Relaxed structures: Bi(0001) on BaO(110) (rock salt structure)

The metal film is strained to fit the substrate, and the learned potential PET-MAD placed it. DFT then relaxed the substrate's upper half and the film's two nearest planes, with the rest of the film rigid.

The interface (30 Ba, 42 Bi and 30 O atoms), relaxed in r2SCAN+rVV10:
102
Lattice="-7.8033 0 0 -3.9016 -16.5532 0 0 0 31.0269" pbc="T T F"
Ba -9.755 -13.733 5.5
Ba -5.854 -13.733 5.5
Ba -5.854 -8.216 5.5
Ba -1.952 -8.216 5.5
Ba -5.854 -2.698 5.5
Ba -1.952 -2.698 5.5
O -9.755 -11.353 5.7
O -5.854 -11.353 5.7
O -5.854 -5.835 5.7
O -1.952 -5.835 5.7
O -5.854 -0.317 5.7
O -1.952 -0.317 5.7
O -7.805 -13.808 7.235
O -3.903 -13.808 7.235
O -7.805 -8.291 7.235
O -3.903 -8.291 7.235
O -7.805 -2.773 7.235
O -3.903 -2.773 7.235
Ba -7.805 -16.545 7.325
Ba -3.903 -16.545 7.325
Ba -7.805 -11.027 7.325
Ba -3.903 -11.027 7.325
Ba -7.805 -5.509 7.325
Ba -3.903 -5.509 7.325
Ba -9.754 -13.794 9.32
Ba -5.853 -13.794 9.32
O -9.754 -11.036 9.32
O -5.853 -11.036 9.32
Ba -5.853 -8.277 9.32
Ba -1.951 -8.277 9.32
O -5.852 -5.518 9.32
O -1.951 -5.518 9.32
Ba -5.852 -2.759 9.32
Ba -1.951 -2.759 9.32
O -5.852 0 9.32
O -1.951 0 9.32
Ba -7.821 -16.551 11.107
Ba -7.832 -11 11.178
Ba -3.928 -5.551 11.181
O -7.844 -13.784 11.295
Ba -3.836 -11.024 11.332
Ba -7.743 -5.528 11.337
O -3.958 -2.781 11.278
O -3.988 -13.84 11.429
O -7.853 -8.253 11.355
O -3.958 -8.309 11.358
O -7.886 -2.72 11.416
Ba -0.132 -0.004 11.518
O -5.866 -10.982 12.772
O -1.966 -5.602 12.768
Ba -5.888 -2.71 13.147
O -5.578 -0.016 13.109
Ba -9.785 -13.846 13.169
O -9.541 -11.152 13.233
Ba -5.933 -8.432 13.209
Ba -2.031 -8.124 13.209
Ba -2.085 -3.036 13.243
O -2.315 -0.141 13.167
Ba -5.987 -13.471 13.254
O -5.63 -5.421 13.255
Bi -3.84 -0.017 14.752
Bi -8.225 -11.26 15.17
Bi -4.294 -5.241 15.152
Bi -4.073 -9.593 15.988
Bi -7.973 -6.893 15.962
Bi -4.003 -14.196 16.112
Bi -7.902 -2.296 16.089
Bi -8.886 -13.768 16.94
Bi -4.968 -2.701 16.892
Bi -5.514 -16.536 17.364
Bi -5.582 -11.87 17.356
Bi -9.221 -9.309 17.42
Bi -5.323 -7.162 17.408
Bi -1.658 -4.623 17.352
Bi -10.408 -16.518 19.674
Bi -6.506 -14.153 19.674
Bi -10.408 -11.788 19.674
Bi -6.506 -9.423 19.674
Bi -2.604 -7.059 19.674
Bi -6.506 -4.694 19.674
Bi -2.604 -2.329 19.674
Bi -7.807 -16.518 21.287
Bi -3.905 -14.153 21.287
Bi -7.807 -11.788 21.287
Bi -3.905 -9.423 21.287
Bi -7.807 -7.059 21.287
Bi -3.905 -4.694 21.287
Bi -7.806 -2.329 21.287
Bi -5.205 -16.518 23.685
Bi -9.107 -14.153 23.685
Bi -5.205 -11.788 23.685
Bi -9.107 -9.423 23.685
Bi -5.205 -7.059 23.685
Bi -1.304 -4.694 23.685
Bi -5.205 -2.329 23.685
Bi -10.408 -16.518 25.298
Bi -6.506 -14.153 25.298
Bi -10.408 -11.788 25.298
Bi -6.506 -9.423 25.298
Bi -2.604 -7.059 25.298
Bi -6.506 -4.694 25.298
Bi -2.604 -2.329 25.298

The substrate's slab alone (30 Ba and 30 O atoms), relaxed in r2SCAN+rVV10:
60
Lattice="-7.8033 0 0 -3.9016 -16.5532 0 0 0 31.0269" pbc="T T F"
Ba -9.755 -13.733 5.5
Ba -5.854 -13.733 5.5
Ba -5.854 -8.216 5.5
Ba -1.952 -8.216 5.5
Ba -5.854 -2.698 5.5
Ba -1.952 -2.698 5.5
O -9.755 -11.353 5.7
O -5.854 -11.353 5.7
O -5.854 -5.835 5.7
O -1.952 -5.835 5.7
O -5.854 -0.317 5.7
O -1.952 -0.317 5.7
O -7.805 -13.808 7.235
O -3.903 -13.808 7.235
O -7.805 -8.291 7.235
O -3.903 -8.291 7.235
O -7.805 -2.773 7.235
O -3.903 -2.773 7.235
Ba -7.805 -16.545 7.325
Ba -3.903 -16.545 7.325
Ba -7.805 -11.027 7.325
Ba -3.903 -11.027 7.325
Ba -7.805 -5.509 7.325
Ba -3.903 -5.509 7.325
Ba -9.754 -13.794 9.32
Ba -5.853 -13.794 9.32
O -9.754 -11.036 9.32
O -5.853 -11.036 9.32
Ba -5.853 -8.277 9.32
Ba -1.951 -8.277 9.32
O -5.852 -5.518 9.32
O -1.951 -5.518 9.32
Ba -5.852 -2.759 9.32
Ba -1.951 -2.759 9.32
O -5.852 0 9.32
O -1.951 0 9.32
Ba -7.794 -16.545 11.311
Ba -3.928 -16.545 11.332
Ba -7.815 -11.026 11.311
Ba -3.886 -11.03 11.314
Ba -7.794 -5.512 11.315
Ba -3.913 -5.513 11.313
O -7.793 -13.81 11.401
O -3.917 -13.809 11.408
O -7.819 -8.292 11.403
O -3.897 -8.294 11.405
O -7.801 -2.776 11.414
O -3.917 -2.775 11.4
O -9.741 -11.376 12.94
O -5.85 -11.325 12.934
O -5.856 -5.866 12.936
O -1.953 -5.814 12.934
O -1.959 -0.359 12.94
O -5.858 -0.285 12.938
Ba -9.758 -13.779 13.14
Ba -5.863 -13.68 13.149
Ba -5.848 -8.243 13.139
Ba -1.945 -8.194 13.142
Ba -5.853 -2.671 13.142
Ba -1.95 -2.738 13.135

The substrate's slab alone (30 Ba and 30 O atoms), relaxed in r2SCAN+rVV10:
60
Lattice="-7.8033 0 0 -3.9016 -16.5532 0 0 0 31.0269" pbc="T T F"
Ba -9.755 -13.733 5.5
Ba -5.854 -13.733 5.5
Ba -5.854 -8.216 5.5
Ba -1.952 -8.216 5.5
Ba -5.854 -2.698 5.5
Ba -1.952 -2.698 5.5
O -9.755 -11.353 5.7
O -5.854 -11.353 5.7
O -5.854 -5.835 5.7
O -1.952 -5.835 5.7
O -5.854 -0.317 5.7
O -1.952 -0.317 5.7
O -7.805 -13.808 7.235
O -3.903 -13.808 7.235
O -7.805 -8.291 7.235
O -3.903 -8.291 7.235
O -7.805 -2.773 7.235
O -3.903 -2.773 7.235
Ba -7.805 -16.545 7.325
Ba -3.903 -16.545 7.325
Ba -7.805 -11.027 7.325
Ba -3.903 -11.027 7.325
Ba -7.805 -5.509 7.325
Ba -3.903 -5.509 7.325
Ba -9.754 -13.794 9.32
Ba -5.853 -13.794 9.32
O -9.754 -11.036 9.32
O -5.853 -11.036 9.32
Ba -5.853 -8.277 9.32
Ba -1.951 -8.277 9.32
O -5.852 -5.518 9.32
O -1.951 -5.518 9.32
Ba -5.852 -2.759 9.32
Ba -1.951 -2.759 9.32
O -5.852 0 9.32
O -1.951 0 9.32
Ba -7.805 -16.544 11.316
Ba -3.903 -16.544 11.316
Ba -7.805 -11.026 11.316
Ba -3.903 -11.026 11.316
Ba -7.805 -5.509 11.316
Ba -3.903 -5.509 11.316
O -7.805 -13.807 11.406
O -3.903 -13.807 11.406
O -7.805 -8.29 11.406
O -3.903 -8.29 11.406
O -7.805 -2.772 11.406
O -3.903 -2.772 11.406
O -9.756 -11.353 12.94
O -5.854 -11.353 12.94
O -5.854 -5.835 12.94
O -1.953 -5.835 12.94
O -5.854 -0.317 12.94
O -1.952 -0.317 12.94
Ba -9.756 -13.732 13.139
Ba -5.854 -13.732 13.139
Ba -5.854 -8.215 13.139
Ba -1.953 -8.215 13.139
Ba -5.854 -2.697 13.139
Ba -1.953 -2.697 13.139

The strained film alone (42 Bi atoms), relaxed in r2SCAN+rVV10:
42
Lattice="-7.8033 0 0 -3.9016 -16.5532 0 0 0 31.0269" pbc="T T F"
Bi -4.356 -14.738 14.774
Bi -8.257 -12.373 14.774
Bi -4.356 -10.009 14.774
Bi -8.257 -7.644 14.774
Bi -4.356 -5.279 14.774
Bi -8.257 -2.914 14.774
Bi -4.356 -0.55 14.774
Bi -9.525 -14.736 16.348
Bi -5.624 -12.371 16.348
Bi -9.525 -10.006 16.348
Bi -5.624 -7.641 16.348
Bi -1.722 -5.277 16.348
Bi -5.624 -2.912 16.348
Bi -1.722 -0.547 16.348
Bi -6.822 -14.744 18.753
Bi -2.92 -12.38 18.753
Bi -6.822 -10.015 18.753
Bi -2.92 -7.65 18.753
Bi -6.822 -5.285 18.753
Bi -2.92 -2.921 18.753
Bi -6.822 -0.556 18.753
Bi -4.22 -14.744 20.366
Bi -8.122 -12.38 20.366
Bi -4.22 -10.015 20.366
Bi -8.122 -7.65 20.366
Bi -4.22 -5.285 20.366
Bi -8.122 -2.921 20.366
Bi -4.22 -0.556 20.366
Bi -9.423 -14.744 22.765
Bi -5.521 -12.38 22.765
Bi -9.423 -10.015 22.765
Bi -5.521 -7.65 22.765
Bi -1.619 -5.285 22.765
Bi -5.521 -2.921 22.765
Bi -1.619 -0.556 22.765
Bi -6.822 -14.744 24.377
Bi -2.92 -12.38 24.377
Bi -6.822 -10.015 24.377
Bi -2.92 -7.65 24.377
Bi -6.822 -5.285 24.377
Bi -2.92 -2.921 24.377
Bi -6.822 -0.556 24.377
